Relaxed structures from a DFT study of an O vacancy holding one H in amorphous Ga-Zn oxide (Ga:Zn = 1:2)

They can include metastable forms and reference structures, such as a clean host or a free molecule. Learned potentials proposed many of the starting structures, and made any amorphous part.

A periodic cell (Ga24HO83Zn48, charge +1), relaxed in r2SCAN:
156
Lattice="12.5606 0 0 0 12.5606 0 0 0 12.5606" pbc="T T T"
Zn 7.999 7.327 0.225
O 4.59 5.636 0.378
Zn 3.861 10.016 0.381
Zn 5.245 0.219 0.508
O 11.985 3.763 0.519
O 2.006 10.694 0.463
Ga 6.209 4.898 0.816
O 0.203 0.324 0.967
O 9.512 8.22 0.992
Ga 8.055 11.694 1.034
O 3.885 8.033 1.198
O 3.635 0.856 1.345
Zn 0.98 9.236 1.282
Ga 11.3 11.779 1.34
O 6.847 0.444 1.534
Zn 12.441 2.1 1.523
Zn 2.945 6.332 1.467
Ga 3.208 2.568 1.592
O 11.653 9.973 1.592
Zn 2.096 12.263 1.608
O 7.016 6.3 1.71
O 7.26 10.208 1.785
O 9.607 12.205 1.894
H 6.343 3.723 2.047
Zn 5.697 7.813 1.951
Zn 11.225 4.529 2.184
O 4.203 10.644 2.214
O 1.541 2.885 2.342
Zn 10.335 7.314 2.369
O 3.932 3.725 2.917
Ga 5.845 10.465 2.937
O 11.297 2.663 2.967
O 2.042 5.869 3.047
O 11.63 6.208 3.141
O 1.161 8.845 3.139
Zn 8.223 9.161 3.065
O 9.343 4.604 3.237
Zn 2.778 9.852 3.303
Zn 6.909 0.807 3.466
Zn 7.871 5.912 3.459
Zn 11.884 9.755 3.481
Ga 5.631 3.71 3.64
Ga 2.209 4.159 3.58
O 6.062 8.726 3.636
O 11.752 11.766 3.614
O 2.24 11.994 3.604
Zn 9.487 2.768 3.685
O 8.919 7.534 3.761
Zn 0.773 7.073 3.949
Zn 9.774 12.014 3.92
O 6.018 11.756 4.236
O 8.79 1.181 4.409
O 5.827 2.103 4.385
O 8.733 10.474 4.44
Zn 12.371 2.657 4.546
O 6.397 5.134 4.492
Ga 0.717 12.098 4.612
Zn 10.425 5.541 4.708
Zn 3.996 11.861 4.656
O 3.586 9.919 5.039
O 11.345 8.968 5.068
O 1.548 3.59 5.17
Zn 5.049 8.698 5.389
O 0.431 1.111 5.518
O 11.327 3.991 5.519
Zn 9.461 8.479 5.477
O 4.397 6.908 5.712
Zn 7.295 11.001 5.657
O 0.915 6.786 5.853
O 0.985 10.835 6.004
Zn 0.494 4.935 6.121
Ga 5.857 5.939 6.111
Zn 5.233 1.717 6.24
O 10.026 6.666 6.193
Zn 8.654 1.426 6.36
Ga 11.954 10.008 6.426
O 4.314 12.544 6.41
Zn 1.971 1.893 6.533
Zn 2.411 9.723 6.559
Zn 2.701 6.821 6.659
O 5.886 10.008 6.746
O 10.98 11.576 6.694
O 7.159 7.036 6.86
O 3.646 2.527 7.045
O 6.954 2.055 7.121
O 8.69 4.36 7.098
O 8.817 9.407 7.07
O 8.142 12.213 7.058
Zn 11.819 0.701 7.184
Zn 10.585 3.88 7.325
O 5.513 4.571 7.344
Ga 8.697 6.189 7.547
Zn 11.515 7.053 7.477
Ga 9.435 11.042 7.577
Ga 4.94 11.361 7.649
O 10.291 1.919 7.724
O 3.005 8.442 7.714
Zn 7.128 8.885 7.842
Ga 7.131 3.771 7.942
O 12.152 5.098 7.899
O 2.512 5.161 7.893
O 11.975 8.935 7.916
O 0.956 1.073 8.085
Ga 3.899 3.971 8.11
Zn 7.347 0.837 8.73
O 9.963 6.757 8.754
Ga 1.039 5.253 9.042
O 3.578 11.396 9.041
O 6.089 11.975 9.005
O 7.416 5.461 9.122
Zn 1.788 12.129 9.097
O 10.15 10.961 9.282
Zn 3.067 7.884 9.493
Ga 11.575 9.76 9.518
Ga 10.021 1.952 9.644
O 7.298 2.872 9.566
Zn 0.67 2.139 9.676
O 1.287 6.936 9.74
Zn 6.292 6.874 9.702
O 6.689 8.717 9.668
O 4.058 3.524 9.929
O 0.508 10.803 9.998
O 8.804 0.671 10.072
O 9.786 3.695 10.263
O 0.81 3.938 10.349
O 4.459 6.574 10.35
Ga 4.817 11.985 10.335
O 11.578 1.563 10.521
Ga 10.141 6.917 10.534
Ga 8.126 4.516 10.6
O 1.732 0.745 10.736
Zn 5.793 2.766 10.722
O 10.644 8.699 10.705
Ga 9.498 11.715 10.844
Zn 3.14 1.947 11.071
O 4.913 1.095 11.205
Zn 11.38 4.088 11.235
O 3.336 8.859 11.187
Zn 1.647 9.862 11.233
Zn 3.683 4.93 11.291
O 11.582 6.04 11.312
Zn 6.709 9.767 11.298
Zn 12.549 0.029 11.416
O 8.719 6.147 11.437
Ga 0.644 6.891 11.467
O 6.804 4.041 11.891
O 8.13 11.038 11.855
O 5.188 11.067 11.891
Ga 4.511 7.538 11.986
O 10.957 11.511 11.983
O 0.407 8.537 12.173
O 1.956 5.91 12.338
O 6.238 8.173 12.418
O 2.979 3.291 12.464
Zn 1.211 4.122 12.469
Zn 10.896 9.174 12.532

A periodic cell (Ga24HO83Zn48, charge +1), relaxed in HSE06:
156
Lattice="12.5606 0 0 0 12.5606 0 0 0 12.5606" pbc="T T T"
Zn 7.999 7.315 0.228
O 4.599 5.628 0.366
Zn 3.853 10.015 0.368
Zn 5.244 0.221 0.5
O 12.001 3.761 0.521
O 2.002 10.696 0.462
Ga 6.209 4.894 0.815
O 0.189 0.325 0.975
O 9.535 8.17 0.968
Ga 8.054 11.692 1.036
O 3.889 8.02 1.185
O 3.629 0.858 1.33
Zn 0.963 9.255 1.277
Ga 11.287 11.773 1.308
Zn 2.953 6.316 1.444
O 6.846 0.438 1.53
Zn 12.445 2.105 1.537
Ga 3.203 2.562 1.598
O 11.639 9.98 1.587
Zn 2.094 12.263 1.612
O 7.008 6.293 1.708
O 7.267 10.211 1.793
Zn 5.697 7.814 1.939
O 9.608 12.211 1.88
H 6.347 3.715 2.048
Zn 11.235 4.532 2.182
O 4.2 10.636 2.201
O 1.549 2.857 2.368
Zn 10.306 7.306 2.395
O 3.933 3.714 2.918
Ga 5.838 10.476 2.92
O 11.305 2.675 2.976
O 2.042 5.839 3.012
O 11.629 6.207 3.139
O 1.162 8.849 3.127
Zn 8.183 9.176 3.127
O 9.342 4.613 3.233
Zn 2.775 9.863 3.307
Zn 6.901 0.808 3.463
Zn 7.862 5.903 3.456
Zn 11.909 9.774 3.485
Ga 5.625 3.712 3.644
Ga 2.215 4.147 3.581
O 6.056 8.741 3.623
O 11.756 11.765 3.633
O 2.236 11.987 3.611
Zn 9.49 2.771 3.658
O 8.899 7.536 3.772
Zn 0.794 7.061 3.914
Zn 9.777 12.025 3.903
O 6.009 11.755 4.224
O 8.788 1.193 4.399
O 5.828 2.109 4.382
O 8.723 10.506 4.447
O 6.391 5.127 4.496
Zn 12.382 2.666 4.555
Ga 0.718 12.098 4.622
Zn 10.434 5.539 4.707
Zn 3.999 11.856 4.667
O 3.585 9.918 5.038
O 11.333 8.983 5.064
O 1.555 3.597 5.173
Zn 5.051 8.704 5.385
O 0.435 1.111 5.518
O 11.34 4.001 5.525
Zn 9.473 8.466 5.492
O 4.421 6.911 5.713
Zn 7.288 11.018 5.663
O 0.966 6.779 5.809
O 0.976 10.822 6
Zn 0.496 4.956 6.114
Ga 5.865 5.93 6.118
Zn 5.234 1.731 6.241
O 10.019 6.654 6.203
Zn 8.643 1.426 6.349
Ga 11.945 10.005 6.426
O 4.325 12.551 6.411
Zn 1.972 1.903 6.541
Zn 2.402 9.704 6.545
Zn 2.722 6.813 6.657
O 5.881 10.021 6.749
O 10.99 11.572 6.725
O 7.156 7.025 6.877
O 6.957 2.059 7.124
O 3.649 2.537 7.053
O 8.688 4.357 7.112
O 8.81 9.417 7.062
O 8.152 12.218 7.063
Zn 11.824 0.706 7.185
Zn 10.588 3.885 7.319
O 5.519 4.567 7.349
Zn 11.481 7.053 7.513
Ga 8.688 6.179 7.554
Ga 9.436 11.041 7.579
O 10.303 1.93 7.733
O 3.001 8.437 7.712
Ga 4.942 11.376 7.653
Zn 7.124 8.893 7.838
O 12.161 5.12 7.896
O 2.525 5.162 7.906
O 11.958 8.934 7.914
Ga 7.133 3.766 7.953
O 0.96 1.078 8.085
Ga 3.907 3.972 8.119
Zn 7.352 0.837 8.732
O 9.938 6.748 8.767
Ga 1.045 5.263 9.036
O 3.583 11.417 9.037
O 6.087 11.982 9.005
O 7.407 5.444 9.136
Zn 1.78 12.13 9.113
O 10.129 10.937 9.288
Zn 3.067 7.88 9.491
Ga 11.57 9.759 9.515
Ga 10.02 1.959 9.645
O 7.294 2.86 9.568
Zn 0.67 2.144 9.671
O 1.283 6.939 9.739
Zn 6.301 6.876 9.707
O 6.7 8.717 9.665
O 4.066 3.528 9.936
O 0.509 10.786 9.986
O 8.82 0.668 10.064
O 9.773 3.689 10.277
O 0.82 3.947 10.332
Ga 4.821 11.988 10.331
O 4.465 6.584 10.352
O 11.577 1.607 10.53
Ga 10.139 6.908 10.542
Ga 8.123 4.509 10.608
O 1.725 0.761 10.736
Zn 5.795 2.768 10.727
O 10.661 8.683 10.7
Ga 9.493 11.712 10.841
Zn 3.147 1.941 11.096
O 4.915 1.092 11.2
Zn 11.375 4.073 11.242
O 3.331 8.861 11.186
Zn 1.629 9.852 11.242
Zn 3.684 4.937 11.284
O 11.584 6.029 11.301
Zn 6.71 9.768 11.295
Zn 12.538 0.076 11.432
O 8.714 6.14 11.432
Ga 0.64 6.882 11.459
O 6.817 4.026 11.906
O 8.131 11.046 11.858
O 5.185 11.068 11.88
Ga 4.512 7.544 11.979
O 10.958 11.537 11.965
O 0.405 8.516 12.182
O 1.96 5.909 12.316
Zn 1.213 4.125 12.434
O 6.239 8.169 12.41
O 2.973 3.288 12.478
Zn 10.908 9.13 12.536

A periodic cell (Ga24O84Zn48), relaxed in r2SCAN:
156
Lattice="12.5606 0 0 0 12.5606 0 0 0 12.5606" pbc="T T T"
O 4.486 5.906 0.235
Zn 7.942 7.289 0.219
Zn 1.32 4.136 0.335
Zn 3.906 10.027 0.375
Zn 5.299 0.233 0.514
O 11.981 3.747 0.529
O 2.045 10.722 0.471
Ga 5.999 4.896 0.702
O 9.498 8.164 0.934
O 0.243 0.329 1.023
Ga 8.113 11.66 1.028
O 3.599 1.006 1.129
Zn 0.988 9.284 1.278
Zn 2.879 6.471 1.427
Ga 11.345 11.778 1.386
O 6.891 0.391 1.538
Zn 12.528 2.106 1.587
O 6.915 6.23 1.643
O 3.78 8.188 1.599
O 11.644 9.953 1.584
Ga 3.608 2.777 1.705
Zn 2.226 12.255 1.694
O 5.494 3.523 1.802
O 7.304 10.185 1.769
O 9.636 12.179 1.916
Zn 5.673 7.777 1.959
O 1.652 3.094 2.112
Zn 11.17 4.501 2.147
O 4.242 10.831 2.172
Zn 10.315 7.299 2.335
Ga 5.879 10.531 2.886
O 11.32 2.649 2.979
O 2.103 5.841 3.042
O 11.603 6.186 3.116
O 1.189 8.812 3.112
Zn 8.173 9.121 3.099
Zn 3.106 9.32 3.103
O 9.319 4.568 3.177
Zn 6.968 0.819 3.444
Zn 7.828 5.851 3.36
Zn 11.973 9.733 3.482
O 3.743 3.308 3.565
Ga 2.114 4.129 3.634
O 6.059 8.781 3.61
O 11.787 11.745 3.588
O 2.274 12.315 3.643
Zn 9.488 2.751 3.689
Ga 5.545 3.668 3.692
O 8.887 7.474 3.723
Zn 0.767 7.035 3.876
Zn 9.806 11.96 3.943
O 6.051 11.774 4.227
O 8.878 1.136 4.425
O 6.344 5.162 4.412
O 6.107 2.149 4.47
O 8.734 10.43 4.464
Zn 12.23 2.637 4.646
Zn 3.949 11.825 4.57
Ga 0.741 12.143 4.59
Zn 10.346 5.571 4.673
O 3.58 9.868 4.874
O 11.32 8.985 5.05
O 1.353 3.593 5.189
Zn 5.092 8.739 5.398
O 11.193 4.021 5.522
Zn 9.442 8.51 5.457
O 0.357 1.099 5.572
O 4.393 6.962 5.678
Zn 7.288 11.04 5.654
O 0.911 6.814 5.78
O 0.986 10.827 5.93
Ga 5.842 5.953 6.04
Zn 0.384 5.004 6.093
Zn 5.218 1.699 6.175
O 9.965 6.693 6.17
Zn 8.604 1.425 6.343
O 4.302 12.509 6.35
Zn 2.42 9.702 6.409
Ga 11.961 10.014 6.402
Zn 1.938 1.903 6.508
Zn 2.685 6.847 6.602
O 5.879 10.027 6.749
O 10.993 11.577 6.703
O 7.106 7.06 6.859
O 3.628 2.542 6.955
O 6.926 2.022 7.141
O 8.648 4.354 7.05
O 8.824 9.407 7.097
O 8.154 12.207 7.06
O 5.505 4.57 7.242
Zn 11.819 0.703 7.25
Zn 10.537 3.894 7.35
Ga 8.646 6.183 7.521
Zn 11.428 7.081 7.482
Ga 9.448 11.045 7.584
Ga 4.932 11.396 7.642
O 2.965 8.489 7.663
O 10.302 1.937 7.758
O 2.464 5.191 7.782
Ga 7.094 3.756 7.91
O 12.095 5.164 7.883
Zn 7.13 8.924 7.855
O 11.956 8.932 7.885
Ga 3.871 4.007 8.01
O 0.985 1.062 8.124
O 9.89 6.788 8.738
Zn 7.354 0.882 8.781
Ga 1.031 5.277 8.983
O 6.105 11.994 8.989
O 7.409 5.44 9.054
O 3.592 11.416 9.05
Zn 1.787 12.116 9.136
O 10.184 10.971 9.284
Zn 3.013 7.925 9.444
Zn 6.26 6.85 9.528
Ga 11.595 9.743 9.503
O 7.257 2.869 9.555
Ga 10.048 1.999 9.671
Zn 0.812 2.179 9.703
O 1.282 6.946 9.741
O 6.666 8.705 9.676
O 4.063 3.685 9.802
O 0.558 10.727 9.945
O 8.85 0.692 10.091
O 4.432 6.624 10.159
O 9.778 3.734 10.282
O 0.852 3.986 10.286
Ga 4.834 12.037 10.32
O 11.633 1.696 10.545
Ga 10.104 6.907 10.521
Zn 5.636 2.854 10.62
Ga 8.087 4.515 10.573
O 10.657 8.688 10.69
O 1.714 0.719 10.808
Ga 9.544 11.731 10.846
O 4.912 1.12 11.195
Zn 11.502 4.034 11.2
Zn 3.526 4.942 11.189
O 11.539 6.024 11.285
O 3.327 8.809 11.276
Zn 6.725 9.791 11.282
Zn 1.626 9.872 11.272
O 8.647 6.178 11.385
Zn 12.526 0.163 11.506
Ga 0.592 6.867 11.455
Zn 3.068 1.637 11.721
O 6.671 4.153 11.759
Ga 4.593 7.53 11.794
O 8.178 11.023 11.842
O 5.213 11.083 11.86
O 10.998 11.575 11.994
O 0.407 8.524 12.182
O 1.872 5.915 12.377
O 3.153 3.41 12.502
O 6.171 8.244 12.469
Zn 10.908 9.131 12.528

A periodic cell (Ga24HO83Zn48, net moment 1 μB), relaxed in r2SCAN:
156
Lattice="12.5606 0 0 0 12.5606 0 0 0 12.5606" pbc="T T T"
O 4.479 5.907 0.216
Zn 7.909 7.267 0.273
Zn 3.877 9.994 0.374
Zn 5.233 0.132 0.495
O 2.016 10.702 0.474
O 12.055 3.785 0.573
Ga 5.935 4.817 0.813
O 0.228 0.34 1.035
O 9.434 8.223 1.02
Ga 8.077 11.719 0.996
O 3.547 0.944 1.071
Zn 0.947 9.275 1.292
Zn 2.865 6.433 1.404
Ga 11.326 11.796 1.379
O 6.835 0.452 1.464
Zn 0 2.135 1.599
Ga 3.358 2.675 1.631
O 3.748 8.176 1.598
O 11.606 9.973 1.604
O 6.875 6.22 1.692
O 7.275 10.242 1.738
Zn 2.171 12.218 1.698
O 9.615 12.238 1.857
Zn 5.624 7.737 1.982
O 4.244 10.831 2.149
Zn 11.28 4.552 2.201
O 1.664 2.936 2.35
H 6.848 3.459 2.432
Zn 10.326 7.307 2.363
Zn 8.267 9.14 2.941
Ga 5.864 10.48 2.892
O 11.334 2.676 2.989
O 2.124 5.848 3.047
O 4.071 3.625 3.096
O 11.648 6.242 3.134
O 1.164 8.834 3.125
Zn 3.086 9.309 3.09
O 9.387 4.639 3.193
Zn 6.818 0.779 3.361
Zn 7.846 5.878 3.395
Zn 9.466 2.779 3.543
Zn 11.956 9.767 3.503
Ga 2.316 4.157 3.644
O 6.052 8.754 3.604
O 11.76 11.786 3.586
O 2.258 12.304 3.638
Ga 5.864 3.61 3.69
O 8.884 7.514 3.732
Zn 0.806 7.046 3.898
Zn 9.768 11.999 3.878
O 8.745 1.174 4.215
O 6.021 11.732 4.231
O 8.738 10.446 4.357
O 5.956 2.017 4.567
Zn 12.352 2.715 4.601
O 6.473 5.123 4.563
Zn 3.931 11.793 4.562
Ga 0.72 12.177 4.592
Zn 10.396 5.579 4.703
O 3.56 9.84 4.861
O 11.306 9.004 5.063
O 1.538 3.619 5.194
Zn 9.428 8.518 5.433
Zn 5.076 8.717 5.383
O 11.335 4.08 5.533
O 0.365 1.144 5.569
Zn 7.313 10.922 5.624
O 4.413 6.935 5.694
O 0.957 6.835 5.8
Zn 8.007 1.394 5.934
O 0.964 10.847 5.923
Zn 0.504 5.005 6.128
Ga 5.861 5.95 6.11
O 9.958 6.706 6.184
Zn 5.066 1.667 6.284
Zn 2.391 9.709 6.394
Ga 11.939 10.04 6.411
O 4.199 12.465 6.367
Zn 1.912 1.894 6.569
Zn 2.717 6.866 6.636
O 5.858 10.003 6.735
O 10.992 11.619 6.695
O 7.104 7.058 6.968
O 8.741 9.526 6.988
O 8.115 12.28 6.961
O 3.57 2.552 7.079
O 8.665 4.339 7.091
Zn 11.809 0.743 7.248
O 6.794 2.052 7.197
Zn 10.582 3.872 7.318
O 5.501 4.592 7.333
Ga 8.67 6.168 7.545
Zn 11.446 7.077 7.484
Ga 9.421 11.141 7.535
Ga 4.91 11.36 7.628
O 2.985 8.527 7.661
O 2.48 5.222 7.851
O 12.131 5.196 7.895
O 11.921 8.942 7.88
Zn 7.138 8.951 7.875
O 10.564 2.052 7.965
Ga 7.106 3.773 7.977
Ga 3.874 4.032 8.09
O 0.98 1.048 8.154
Zn 7.392 0.882 8.76
O 9.895 6.812 8.755
O 6.113 11.99 8.945
Ga 1.024 5.306 9.029
O 7.426 5.423 9.12
O 3.593 11.384 9.053
Zn 1.784 12.091 9.132
O 10.122 10.947 9.248
Zn 2.997 7.956 9.443
Zn 6.269 6.862 9.487
Ga 11.553 9.743 9.498
O 7.27 2.848 9.591
Zn 0.736 2.161 9.721
O 1.247 6.998 9.736
O 6.688 8.713 9.689
Ga 10.093 2.029 9.762
O 4.081 3.66 9.873
O 0.53 10.713 9.925
O 8.886 0.694 10.066
O 4.441 6.651 10.133
O 0.85 3.989 10.332
Ga 4.859 11.999 10.291
O 9.732 3.732 10.41
Ga 10.085 6.918 10.54
O 11.636 1.774 10.743
Zn 5.674 2.818 10.67
Ga 8.065 4.522 10.659
O 10.615 8.706 10.712
O 1.692 0.69 10.793
Ga 9.54 11.722 10.826
O 4.921 1.081 11.173
Zn 3.618 4.976 11.193
Zn 11.407 4.054 11.295
O 11.532 6.039 11.302
O 3.297 8.806 11.276
Zn 6.74 9.774 11.306
Zn 1.591 9.884 11.272
O 8.649 6.193 11.442
Zn 12.526 0.165 11.542
Ga 0.575 6.918 11.456
Zn 3.092 1.616 11.605
Ga 4.594 7.544 11.779
O 5.194 11.043 11.839
O 8.161 11.049 11.825
O 6.67 4.107 11.851
O 10.995 11.548 11.975
O 0.354 8.556 12.193
O 1.878 5.955 12.329
O 3.048 3.367 12.473
Zn 1.257 4.13 12.466
O 6.16 8.244 12.485
Zn 10.85 9.168 12.548

A periodic cell (Ga24HO83Zn48, net moment 1 μB), relaxed in HSE06:
156
Lattice="12.5606 0 0 0 12.5606 0 0 0 12.5606" pbc="T T T"
Zn 10.858 9.108 -0.001
O 4.486 5.913 0.202
Zn 7.906 7.251 0.275
Zn 3.871 10.003 0.358
Zn 5.245 0.152 0.47
O 2.011 10.708 0.471
O 12.069 3.786 0.58
Ga 5.922 4.806 0.812
O 0.213 0.347 1.05
O 9.448 8.176 1.005
Ga 8.078 11.715 0.997
O 3.557 0.95 1.067
Zn 0.933 9.298 1.288
Ga 11.314 11.791 1.349
Zn 2.873 6.424 1.392
O 6.836 0.445 1.46
Zn 0.005 2.143 1.624
Ga 3.361 2.677 1.627
O 3.748 8.17 1.585
O 11.595 9.98 1.596
O 6.863 6.212 1.689
O 7.28 10.245 1.745
Zn 2.182 12.224 1.702
O 9.616 12.241 1.845
Zn 5.621 7.739 1.968
O 4.237 10.821 2.138
Zn 11.288 4.555 2.205
O 1.678 2.911 2.368
Zn 10.292 7.295 2.397
H 6.909 3.42 2.48
Ga 5.856 10.494 2.875
O 11.335 2.687 3.003
O 2.125 5.819 3.022
Zn 8.216 9.148 3.004
O 4.077 3.618 3.091
O 11.646 6.241 3.136
O 1.165 8.833 3.112
Zn 3.086 9.312 3.075
O 9.389 4.651 3.187
Zn 6.812 0.785 3.359
Zn 7.832 5.862 3.387
Zn 9.457 2.78 3.503
Zn 11.978 9.783 3.504
Ga 2.327 4.143 3.645
O 6.049 8.769 3.588
O 11.76 11.784 3.599
O 2.25 12.291 3.644
Ga 5.865 3.6 3.691
O 8.858 7.512 3.747
Zn 0.821 7.034 3.869
Zn 9.767 12.006 3.862
O 8.736 1.185 4.206
O 6.01 11.733 4.218
O 8.726 10.47 4.369
O 5.935 2.011 4.566
Zn 12.357 2.722 4.616
O 6.469 5.111 4.569
Zn 3.927 11.788 4.571
Ga 0.715 12.176 4.599
Zn 10.402 5.574 4.707
O 3.559 9.833 4.851
O 11.294 9.02 5.055
O 1.546 3.623 5.194
Zn 9.435 8.509 5.448
Zn 5.076 8.723 5.375
O 11.348 4.09 5.543
O 0.369 1.143 5.57
Zn 7.303 10.941 5.628
O 4.437 6.936 5.695
O 0.999 6.828 5.765
Zn 8.013 1.39 5.933
O 0.951 10.834 5.915
Zn 0.513 5.019 6.124
Ga 5.869 5.94 6.113
O 9.951 6.697 6.193
Zn 5.065 1.674 6.29
Zn 2.378 9.69 6.371
Ga 11.927 10.04 6.409
O 4.201 12.467 6.37
Zn 1.916 1.892 6.578
Zn 2.738 6.859 6.633
O 5.852 10.013 6.735
O 10.996 11.616 6.726
O 7.101 7.045 6.985
O 8.739 9.529 6.99
O 8.127 12.282 6.964
O 3.571 2.558 7.088
O 8.667 4.338 7.106
O 6.802 2.058 7.191
Zn 11.814 0.746 7.25
Zn 10.588 3.882 7.32
O 5.506 4.589 7.337
Zn 11.423 7.075 7.507
Ga 9.42 11.135 7.541
Ga 8.664 6.16 7.552
Ga 4.905 11.367 7.63
O 2.978 8.525 7.654
O 2.494 5.225 7.861
O 12.147 5.213 7.893
O 11.9 8.942 7.875
Zn 7.132 8.956 7.867
O 10.587 2.069 7.981
Ga 7.108 3.77 7.983
Ga 3.882 4.033 8.095
O 0.983 1.048 8.157
Zn 7.393 0.883 8.755
O 9.882 6.794 8.766
O 6.107 11.997 8.94
Ga 1.034 5.316 9.024
O 7.416 5.412 9.13
O 3.593 11.4 9.051
Zn 1.771 12.088 9.151
O 10.107 10.926 9.256
Zn 3.002 7.954 9.436
Zn 6.272 6.865 9.485
Ga 11.549 9.739 9.495
O 7.265 2.838 9.588
Zn 0.732 2.169 9.714
O 1.25 7 9.739
O 6.697 8.714 9.683
Ga 10.086 2.041 9.764
O 4.092 3.671 9.875
O 0.538 10.68 9.909
O 8.903 0.69 10.05
O 4.446 6.664 10.134
O 0.87 3.998 10.318
Ga 4.859 12.003 10.283
O 9.714 3.727 10.429
Ga 10.086 6.908 10.545
Zn 5.678 2.822 10.674
Ga 8.058 4.523 10.665
O 10.632 8.69 10.71
O 1.679 0.708 10.798
O 11.632 1.825 10.75
Ga 9.54 11.723 10.824
O 4.914 1.081 11.162
Zn 3.619 4.986 11.189
Zn 11.394 4.041 11.31
O 11.537 6.028 11.293
O 3.298 8.81 11.275
Zn 6.741 9.775 11.301
Zn 1.576 9.869 11.281
O 8.649 6.189 11.437
Ga 0.575 6.908 11.45
Zn 12.514 0.233 11.572
Zn 3.093 1.616 11.608
Ga 4.591 7.55 11.778
O 5.195 11.051 11.826
O 8.165 11.057 11.826
O 6.678 4.098 11.861
O 10.998 11.592 11.96
O 0.352 8.533 12.205
O 1.884 5.955 12.315
Zn 1.255 4.136 12.436
O 3.039 3.364 12.478
O 6.159 8.243 12.478

A periodic cell (Ga24HO83Zn48, charge -1), relaxed in r2SCAN:
156
Lattice="12.5606 0 0 0 12.5606 0 0 0 12.5606" pbc="T T T"
Zn 7.968 7.318 0.243
O 4.541 5.786 0.351
Zn 3.879 10.01 0.354
Zn 5.203 0.136 0.472
O 11.948 3.783 0.533
O 2.015 10.693 0.468
O 9.614 8.072 0.861
O 0.188 0.326 1.001
O 3.486 0.914 1.041
Ga 6.094 4.799 1.024
Ga 8.134 11.513 1.012
Zn 0.997 9.228 1.297
Ga 11.319 11.755 1.409
Zn 12.393 2.106 1.547
Zn 2.942 6.369 1.497
O 3.835 8.145 1.534
Ga 3.185 2.601 1.647
O 11.669 9.945 1.609
O 6.7 12.556 1.61
O 6.988 6.376 1.685
Zn 2.119 12.193 1.694
O 7.38 10.012 1.761
O 9.601 12.13 1.925
Zn 5.774 7.917 1.972
O 4.259 10.814 2.138
Zn 11.174 4.554 2.203
H 8.001 2.194 2.277
O 1.477 2.967 2.271
Zn 10.307 7.331 2.392
Ga 5.975 10.755 2.76
O 11.218 2.655 2.958
O 3.852 3.578 3.06
O 2.086 5.863 3.098
O 1.252 8.822 3.132
Zn 3.183 9.319 3.085
Zn 9.261 2.645 3.188
O 9.371 4.662 3.206
O 11.641 6.237 3.162
Ga 5.733 3.796 3.312
Zn 8.083 9.168 3.331
Zn 7.101 1.011 3.385
Zn 7.871 5.911 3.403
Zn 12.013 9.741 3.499
Ga 2.16 4.14 3.618
O 6.025 8.946 3.63
O 11.806 11.752 3.595
O 2.281 12.338 3.627
O 8.925 7.544 3.797
Zn 0.763 7.06 3.938
Zn 9.832 12.017 4.015
O 6.088 11.904 4.197
O 5.936 2.26 4.278
O 6.379 5.202 4.43
O 8.976 1.143 4.528
Zn 3.992 11.847 4.533
Zn 12.187 2.654 4.593
O 8.753 10.501 4.572
Ga 0.759 12.167 4.602
Zn 10.364 5.515 4.71
O 3.562 9.907 4.882
O 11.379 8.994 5.074
O 1.454 3.573 5.181
Zn 5.102 8.795 5.379
O 0.346 1.135 5.549
Zn 9.513 8.493 5.522
O 11.334 4.061 5.585
Zn 7.259 11.195 5.636
O 4.428 7.015 5.739
O 0.949 6.816 5.849
Zn 5.23 1.82 6.049
Ga 5.866 5.96 6.038
O 1.017 10.873 5.972
Zn 0.483 4.982 6.136
O 10.027 6.668 6.207
O 4.333 0.029 6.291
Zn 8.657 1.489 6.364
Zn 2.448 9.711 6.438
Ga 11.995 10.039 6.423
Zn 1.938 1.956 6.499
Zn 2.724 6.862 6.66
O 5.895 10.093 6.723
O 11.003 11.589 6.702
O 7.15 7.056 6.868
O 3.647 2.565 6.971
O 6.93 2.082 7.094
O 8.685 4.368 7.122
O 8.158 12.249 7.114
Zn 11.801 0.739 7.218
O 8.892 9.373 7.159
O 5.511 4.615 7.297
Zn 10.579 3.91 7.365
Zn 11.492 7.062 7.508
Ga 8.681 6.198 7.55
Ga 9.445 11.053 7.564
Ga 4.93 11.469 7.584
O 2.958 8.506 7.724
O 10.306 1.961 7.8
Zn 7.129 8.93 7.79
Ga 7.101 3.784 7.94
O 12.152 5.141 7.941
O 2.496 5.184 7.859
O 11.992 8.94 7.897
O 0.962 1.119 8.108
Ga 3.905 3.997 8.063
Zn 7.348 0.901 8.736
O 9.937 6.763 8.767
O 3.565 11.463 8.98
O 6.081 12.033 8.956
Ga 1.059 5.266 9.057
O 7.391 5.444 9.117
Zn 1.754 12.139 9.088
O 10.199 11.011 9.268
Zn 3.061 7.899 9.495
Ga 11.583 9.761 9.493
O 7.234 2.868 9.575
Zn 6.258 6.869 9.599
O 6.636 8.722 9.608
Ga 10.01 1.985 9.702
Zn 0.722 2.17 9.722
O 1.303 6.945 9.772
O 4.078 3.629 9.864
O 0.536 10.764 9.963
O 8.803 0.685 10.115
O 9.716 3.706 10.347
O 4.444 6.599 10.28
Ga 4.811 12.03 10.269
O 0.812 3.972 10.379
O 11.587 1.635 10.569
Ga 10.101 6.937 10.551
Zn 5.682 2.844 10.71
Ga 8.038 4.528 10.653
O 10.645 8.717 10.676
O 1.671 0.702 10.772
Ga 9.516 11.713 10.833
O 4.915 1.097 11.2
Zn 11.367 4.1 11.248
Zn 6.679 9.758 11.227
Zn 3.698 4.91 11.278
O 11.555 6.056 11.294
O 3.301 8.776 11.308
Zn 1.621 9.865 11.255
O 8.651 6.184 11.401
Zn 12.498 0.082 11.483
Ga 0.618 6.89 11.485
Zn 3.068 1.631 11.578
O 5.155 11.041 11.784
O 8.146 10.973 11.801
O 6.67 4.129 11.919
Ga 4.544 7.481 11.96
O 10.951 11.518 12.008
O 0.396 8.547 12.179
O 1.891 5.941 12.416
O 6.17 8.242 12.428
O 3.008 3.347 12.49
Zn 10.935 9.151 12.522
Zn 1.204 4.14 12.557
